Relaxed crystal structures

Li2FeS2 (Pc), relaxed in r2SCAN:
{"group": "Pc", "cell": {"a": 6.993, "b": 3.887, "c": 6.777, "beta": 108.99}, "sites": [["Li", "2a", 0, 0.2379, 0], ["Li", "2a", 0.2634, 0.2504, 0.7539], ["Fe", "2a", 0.7346, 0.2591, 0.2441], ["S", "2a", 0.1002, 0.2582, 0.3661], ["S", "2a", 0.6325, 0.2476, 0.8772]]}

Li2ZnS2 (R3m), no spin, relaxed in r2SCAN:
{"group": "R3m", "cell": {"a": 3.907, "c": 19.842}, "sites": [["Li", "3a", 0, 0, 0], ["Li", "3a", 0, 0, 0.2453], ["Zn", "3a", 0, 0, 0.4913], ["S", "3a", 0, 0, 0.1222], ["S", "3a", 0, 0, 0.6128]]}

Li5FeN2 (P6/mmm), relaxed in r2SCAN:
{"group": "P6/mmm", "cell": {"a": 3.68, "c": 7.496}, "sites": [["Fe", "1a", 0, 0, 0], ["Li", "1b", 0, 0, 0.5], ["N", "2e", 0, 0, 0.2472], ["Li", "4h", "1/3", "2/3", 0.2269]]}

Li2FeCl4 (Cmmm), relaxed in r2SCAN:
{"group": "Cmmm", "cell": {"a": 7.278, "b": 10.248, "c": 3.616}, "sites": [["Fe", "2a", 0, 0, 0], ["Li", "4f", 0.25, 0.25, 0.5], ["Cl", "4i", 0, 0.2403, 0], ["Cl", "4h", 0.2344, 0, 0.5]]}

Li4FePt5 (P-6m2), relaxed in r2SCAN:
{"group": "P-6m2", "cell": {"a": 2.739, "c": 21.154}, "sites": [["Fe", "1a", 0, 0, 0], ["Pt", "2h", "1/3", "2/3", 0.1013], ["Li", "2g", 0, 0, 0.2032], ["Pt", "2h", "1/3", "2/3", 0.3021], ["Li", "2g", 0, 0, 0.401], ["Pt", "1d", "1/3", "2/3", 0.5]]}

Li4FePd5 (P4/mmm), relaxed in r2SCAN:
{"group": "P4/mmm", "cell": {"a": 2.972, "c": 29.862}, "sites": [["Pd", "1a", 0, 0, 0], ["Fe", "2h", 0.5, 0.5, 0.0537], ["Pd", "2g", 0, 0, 0.1039], ["Li", "2h", 0.5, 0.5, 0.1562], ["Pd", "2g", 0, 0, 0.2038], ["Li", "2h", 0.5, 0.5, 0.2533], ["Pd", "2g", 0, 0, 0.3023], ["Li", "2h", 0.5, 0.5, 0.3517], ["Pd", "2g", 0, 0, 0.401], ["Li", "2h", 0.5, 0.5, 0.4505], ["Pd", "1b", 0, 0, 0.5]]}

Li8Fe3Pd9 (P4/mmm), relaxed in r2SCAN:
{"group": "P4/mmm", "cell": {"a": 2.95, "c": 29.675}, "sites": [["Fe", "1a", 0, 0, 0], ["Fe", "2h", 0.5, 0.5, 0.0469], ["Pd", "2g", 0, 0, 0.0987], ["Li", "2h", 0.5, 0.5, 0.1511], ["Pd", "2g", 0, 0, 0.1991], ["Li", "2h", 0.5, 0.5, 0.2496], ["Pd", "2g", 0, 0, 0.2994], ["Li", "2h", 0.5, 0.5, 0.3497], ["Pd", "2g", 0, 0, 0.3998], ["Li", "2h", 0.5, 0.5, 0.4499], ["Pd", "1b", 0, 0, 0.5]]}

Li8Fe2Pd9 (P-3m1), relaxed in r2SCAN:
{"group": "P-3m1", "cell": {"a": 2.772, "c": 39.141}, "sites": [["Fe", "2d", "1/3", "2/3", 0.0239], ["Pd", "2c", 0, 0, 0.0771], ["Li", "2d", "2/3", "1/3", 0.1316], ["Pd", "2c", 0, 0, 0.1843], ["Li", "2d", "2/3", "1/3", 0.2368], ["Pd", "2c", 0, 0, 0.2895], ["Li", "2d", "2/3", "1/3", 0.3421], ["Pd", "2c", 0, 0, 0.3948], ["Li", "2d", "2/3", "1/3", 0.4474], ["Pd", "1b", 0, 0, 0.5]]}

Li9Fe2Pd9 (P4mm), relaxed in r2SCAN:
{"group": "P4mm", "cell": {"a": 2.965, "c": 29.965}, "sites": [["Fe", "1b", 0.5, 0.5, 0.0236], ["Fe", "1a", 0, 0, 0.9752], ["Pd", "1a", 0, 0, 0.0742], ["Pd", "1a", 0, 0, 0.1736], ["Pd", "1a", 0, 0, 0.272], ["Pd", "1a", 0, 0, 0.3707], ["Pd", "1a", 0, 0, 0.4708], ["Pd", "1b", 0.5, 0.5, 0.6268], ["Pd", "1b", 0.5, 0.5, 0.7267], ["Pd", "1b", 0.5, 0.5, 0.8253], ["Pd", "1b", 0.5, 0.5, 0.9245], ["Li", "1b", 0.5, 0.5, 0.1261], ["Li", "1b", 0.5, 0.5, 0.2231], ["Li", "1b", 0.5, 0.5, 0.3213], ["Li", "1b", 0.5, 0.5, 0.4201], ["Li", "1b", 0.5, 0.5, 0.5182], ["Li", "1a", 0, 0, 0.5794], ["Li", "1a", 0, 0, 0.6773], ["Li", "1a", 0, 0, 0.7758], ["Li", "1a", 0, 0, 0.8728]]}

Li8Fe3Pd9 (Pmmm), relaxed in r2SCAN:
{"group": "Pmmm", "cell": {"a": 4.241, "b": 4.24, "c": 14.933}, "sites": [["Fe", "1a", 0, 0, 0], ["Li", "1f", 0.5, 0.5, 0], ["Pd", "2r", 0, 0.5, 0.1001], ["Pd", "2s", 0.5, 0, 0.0991], ["Fe", "2t", 0.5, 0.5, 0.2019], ["Li", "2q", 0, 0, 0.202], ["Pd", "2r", 0, 0.5, 0.3013], ["Pd", "2s", 0.5, 0, 0.2977], ["Li", "2q", 0, 0, 0.3952], ["Li", "2t", 0.5, 0.5, 0.3974], ["Pd", "1g", 0, 0.5, 0.5], ["Li", "1d", 0.5, 0, 0.5]]}

Li8Fe3Pd9 (R-3m), relaxed in r2SCAN:
{"group": "R-3m", "cell": {"a": 2.761, "c": 123.762}, "sites": [["Fe", "3a", 0, 0, 0], ["Fe", "6c", 0, 0, 0.6822], ["Pd", "6c", 0, 0, 0.3657], ["Pd", "6c", 0, 0, 0.3998], ["Pd", "6c", 0, 0, 0.4332], ["Pd", "6c", 0, 0, 0.4666], ["Pd", "3b", 0, 0, 0.5], ["Li", "6c", 0, 0, 0.0497], ["Li", "6c", 0, 0, 0.0831], ["Li", "6c", 0, 0, 0.1166], ["Li", "6c", 0, 0, 0.15]]}
